Relaxed structures: P-3m1 CaO2H2(0001) on P63mc ZnO(0001)A

3 cells of CaO2H2(0001) on 4 of ZnO(0001)A, with [01-10] along [11-20]; the film is strained by +4.5% and +4.5% in the plane and −3.1% along its normal. The learned potential PET-MAD placed the film on the substrate, for up to three pairs of terminations. DFT then relaxed up to 6 Å on each side of the interface, with the rest of the substrate held and the rest of the film rigid, and the same atoms of each slab alone.

The interface (12 Ca, 24 H, 60 O and 36 Zn atoms), relaxed in r2SCAN+rVV10:
132
Lattice="6.4641 0 0 -3.232 5.5981 0 0 0 53.76" pbc="T T F"
O 1.612 0.902 6.607
O -0.032 3.749 6.613
O 3.259 3.75 6.61
Zn -1.618 4.667 7.116
Zn 0.236 2.005 7.189
Zn 2.99 2.005 7.185
Zn 1.613 4.393 7.179
O -0.012 1.861 9.128
O 3.242 1.861 9.124
O 1.615 4.678 9.121
O -1.617 4.666 9.165
Zn 1.615 0.912 9.764
Zn 4.846 0.931 9.767
Zn -0.019 3.743 9.763
Zn 3.249 3.742 9.762
O 1.616 0.933 11.734
O 4.848 0.933 11.734
O 0 3.732 11.734
O 3.232 3.732 11.734
Zn 0 1.866 12.359
Zn 3.232 1.866 12.359
Zn -1.616 4.665 12.359
Zn 1.616 4.665 12.359
O 0 1.866 14.335
O 3.232 1.866 14.335
O -1.616 4.665 14.335
O 1.616 4.665 14.335
Zn 1.616 0.933 14.96
Zn 4.848 0.933 14.96
Zn 0 3.732 14.96
Zn 3.232 3.732 14.96
O 1.616 0.933 16.936
O 4.848 0.933 16.936
O 0 3.732 16.936
O 3.232 3.732 16.936
Zn 0 1.866 17.561
Zn 3.232 1.866 17.561
Zn -1.616 4.665 17.561
Zn 1.616 4.665 17.561
O 0 1.866 19.537
O 3.232 1.866 19.537
O -1.616 4.665 19.537
O 1.616 4.665 19.537
Zn 1.616 0.933 20.162
Zn 4.848 0.933 20.162
Zn 0 3.732 20.162
Zn 3.232 3.732 20.162
O 1.616 0.933 22.138
O 4.848 0.933 22.138
O 0 3.732 22.138
O 3.232 3.732 22.138
Zn 0 1.866 22.763
Zn 3.232 1.866 22.763
Zn -1.616 4.665 22.763
Zn 1.616 4.665 22.763
O -0.006 1.841 24.731
O -1.666 4.69 24.696
O 1.637 4.67 24.727
O 3.286 1.85 24.757
Zn -0.027 3.749 25.22
Zn 1.639 0.94 25.356
Zn 3.236 3.722 25.398
Zn 4.879 0.899 25.469
O -0.14 3.817 27.123
O 1.658 0.977 27.314
O 3.222 3.722 27.371
O 4.951 0.836 27.508
Zn 0.086 2.007 27.899
Zn 3.319 1.83 27.999
Zn 1.505 4.411 28.022
Zn -1.666 4.736 27.976
H 5.442 0.572 29.364
O 0.837 3.027 29.434
H -0.398 3.934 29.707
H 2.164 2.415 29.762
O 3.108 2.072 29.95
O -1.154 4.578 29.89
O 5.622 0.238 30.256
Ca 3.497 4.025 31.213
Ca 3.515 0.273 31.301
Ca 0.224 2.038 31.367
O 1.324 3.932 32.322
O 1.373 0.278 32.394
O 4.587 2.203 32.401
H 1.349 3.907 33.287
H 1.362 0.326 33.357
H 4.654 2.274 33.361
H 5.672 0.271 33.875
H 2.532 2.153 33.876
H -0.777 4.072 33.875
O 5.699 0.292 34.838
O 2.467 2.158 34.838
O -0.765 4.024 34.838
Ca 3.545 0.292 35.926
Ca 0.313 2.158 35.926
Ca 3.545 4.024 35.926
O 1.388 0.291 37.015
O 4.62 2.157 37.015
O 1.388 4.023 37.015
H 1.39 0.289 37.983
H 4.622 2.155 37.983
H 1.39 4.021 37.983
H 5.701 0.29 38.455
H 2.469 2.156 38.455
H -0.763 4.022 38.455
O 5.699 0.292 39.422
O 2.467 2.158 39.422
O -0.765 4.024 39.422
Ca 3.545 0.292 40.509
Ca 0.313 2.158 40.509
Ca 3.545 4.024 40.509
O 1.388 0.291 41.599
O 4.62 2.157 41.599
O 1.388 4.023 41.599
H 1.391 0.288 42.561
H 4.623 2.154 42.561
H 1.391 4.02 42.561
H 5.728 0.29 43.089
H 2.496 2.156 43.089
H -0.736 4.022 43.089
O 5.731 0.297 44.05
O 2.499 2.163 44.05
O -0.733 4.029 44.05
Ca 3.577 0.297 45.128
Ca 0.345 2.163 45.128
Ca 3.577 4.029 45.128
O 1.419 0.297 46.201
O 4.651 2.163 46.201
O 1.419 4.029 46.201
H 1.423 0.288 47.16
H 4.655 2.154 47.16
H 1.423 4.02 47.16

The strained slab of P-3m1 CaO2H2(0001) alone (12 Ca, 24 H and 24 O atoms), relaxed in r2SCAN+rVV10:
60
Lattice="6.4641 0 0 -3.232 5.5981 0 0 0 32" pbc="T T F"
H 5.747 0.303 7.044
H 2.515 2.169 7.044
H -0.717 4.035 7.044
O 5.745 0.304 8.004
O 2.513 2.17 8.004
O -0.719 4.036 8.004
Ca 3.591 0.304 9.078
Ca 0.358 2.17 9.078
Ca 3.591 4.036 9.078
O 1.436 0.304 10.162
O 4.668 2.17 10.162
O 1.436 4.036 10.162
H 1.434 0.301 11.126
H 4.666 2.167 11.126
H 1.434 4.033 11.126
H 5.746 0.298 11.654
H 2.514 2.164 11.654
H -0.719 4.03 11.654
O 5.747 0.299 12.618
O 2.515 2.165 12.618
O -0.717 4.031 12.618
Ca 3.593 0.299 13.706
Ca 0.36 2.165 13.706
Ca 3.593 4.031 13.706
O 1.436 0.298 14.796
O 4.668 2.164 14.796
O 1.436 4.03 14.796
H 1.437 0.296 15.763
H 4.669 2.162 15.763
H 1.437 4.028 15.763
H 5.748 0.297 16.235
H 2.517 2.163 16.235
H -0.716 4.029 16.235
O 5.747 0.299 17.202
O 2.515 2.165 17.202
O -0.717 4.031 17.202
Ca 3.593 0.299 18.29
Ca 0.36 2.165 18.29
Ca 3.593 4.031 18.29
O 1.436 0.298 19.379
O 4.668 2.164 19.379
O 1.436 4.03 19.379
H 1.439 0.295 20.341
H 4.671 2.161 20.341
H 1.439 4.027 20.341
H 5.776 0.296 20.869
H 2.544 2.163 20.869
H -0.688 4.029 20.869
O 5.779 0.303 21.83
O 2.547 2.17 21.83
O -0.685 4.036 21.83
Ca 3.624 0.304 22.908
Ca 0.392 2.17 22.908
Ca 3.624 4.036 22.908
O 1.467 0.304 23.981
O 4.699 2.17 23.981
O 1.467 4.036 23.981
H 1.471 0.295 24.94
H 4.703 2.161 24.94
H 1.471 4.027 24.94

The interface (12 Ca, 24 H, 60 O and 36 Zn atoms), relaxed in r2SCAN+rVV10:
132
Lattice="6.4641 0 0 -3.232 5.5981 0 0 0 56" pbc="T T F"
Zn -1.612 2.805 7.458
O 4.848 1.049 8.291
O -0.094 3.686 8.293
O 3.323 3.683 8.295
O 1.618 0.936 8.374
Zn 1.617 4.669 8.696
Zn 0.112 1.801 9.067
Zn 3.119 1.805 9.065
Zn -1.618 4.797 9.07
O 1.617 4.664 10.77
O -0.005 1.868 11.012
O 3.227 1.868 11.013
O -1.617 4.663 11.014
Zn 1.614 0.933 11.605
Zn 4.846 0.889 11.56
Zn 0.038 3.752 11.562
Zn 3.193 3.752 11.563
O 1.616 0.933 13.547
O 4.848 0.933 13.547
O 0 3.732 13.547
O 3.232 3.732 13.547
Zn 0 1.866 14.172
Zn 3.232 1.866 14.172
Zn -1.616 4.665 14.172
Zn 1.616 4.665 14.172
O 0 1.866 16.148
O 3.232 1.866 16.148
O -1.616 4.665 16.148
O 1.616 4.665 16.148
Zn 1.616 0.933 16.773
Zn 4.848 0.933 16.773
Zn 0 3.732 16.773
Zn 3.232 3.732 16.773
O 1.616 0.933 18.749
O 4.848 0.933 18.749
O 0 3.732 18.749
O 3.232 3.732 18.749
Zn 0 1.866 19.374
Zn 3.232 1.866 19.374
Zn -1.616 4.665 19.374
Zn 1.616 4.665 19.374
O 0 1.866 21.35
O 3.232 1.866 21.35
O -1.616 4.665 21.35
O 1.616 4.665 21.35
Zn 1.616 0.933 21.975
Zn 4.848 0.933 21.975
Zn 0 3.732 21.975
Zn 3.232 3.732 21.975
O 1.616 0.933 23.951
O 4.848 0.933 23.951
O 0 3.732 23.951
O 3.232 3.732 23.951
Zn 0 1.866 24.576
Zn 3.232 1.866 24.576
Zn -1.616 4.665 24.576
Zn 1.616 4.665 24.576
O 1.616 4.665 26.511
O -0.01 1.866 26.551
O 3.237 1.875 26.552
O -1.611 4.656 26.552
Zn 1.616 0.933 27.098
Zn 4.842 0.89 27.209
Zn 0.041 3.748 27.208
Zn 3.198 3.759 27.209
O 1.617 0.933 29.142
O 4.825 0.934 29.149
O 0.012 3.71 29.148
O 3.246 3.753 29.15
Zn -0.042 1.83 29.51
Zn 3.223 1.922 29.509
Zn -1.562 4.645 29.51
H 4.259 0.614 30.782
H 0.577 3.381 30.781
H 3.252 4.405 30.782
O 3.792 0.923 31.596
O 0.543 2.822 31.595
O 3.755 4.657 31.595
Ca 1.62 0.935 32.56
Ca -1.613 2.801 32.69
Ca 1.619 4.667 32.809
O -0.503 0.951 33.765
O 2.695 2.766 33.764
O -0.564 4.687 33.764
H -0.41 1.01 34.723
H 2.699 2.66 34.722
H -0.659 4.74 34.722
H 3.822 0.921 35.263
H 0.546 2.857 35.263
H 3.739 4.654 35.263
O 3.78 0.944 36.226
O 0.548 2.81 36.226
O -2.684 4.676 36.226
Ca 1.625 0.945 37.314
Ca -1.607 2.811 37.314
Ca 1.625 4.677 37.314
O -0.531 0.944 38.403
O 2.701 2.81 38.403
O -0.531 4.676 38.403
H -0.53 0.941 39.37
H 2.702 2.807 39.37
H -0.53 4.673 39.37
H 3.781 0.943 39.842
H 0.549 2.809 39.842
H -2.683 4.675 39.842
O 3.78 0.944 40.809
O 0.548 2.81 40.809
O -2.684 4.676 40.809
Ca 1.625 0.945 41.897
Ca -1.607 2.811 41.897
Ca 1.625 4.677 41.897
O -0.531 0.944 42.986
O 2.701 2.81 42.986
O -0.531 4.676 42.986
H -0.529 0.941 43.949
H 2.703 2.807 43.949
H -0.529 4.673 43.949
H 3.809 0.942 44.476
H 0.577 2.808 44.476
H -2.655 4.674 44.476
O 3.811 0.949 45.437
O 0.579 2.815 45.437
O -2.653 4.681 45.437
Ca 1.657 0.95 46.515
Ca -1.575 2.816 46.515
Ca 1.657 4.682 46.515
O -0.5 0.95 47.589
O 2.732 2.816 47.589
O -0.5 4.682 47.589
H -0.496 0.941 48.547
H 2.736 2.807 48.547
H -0.496 4.673 48.547
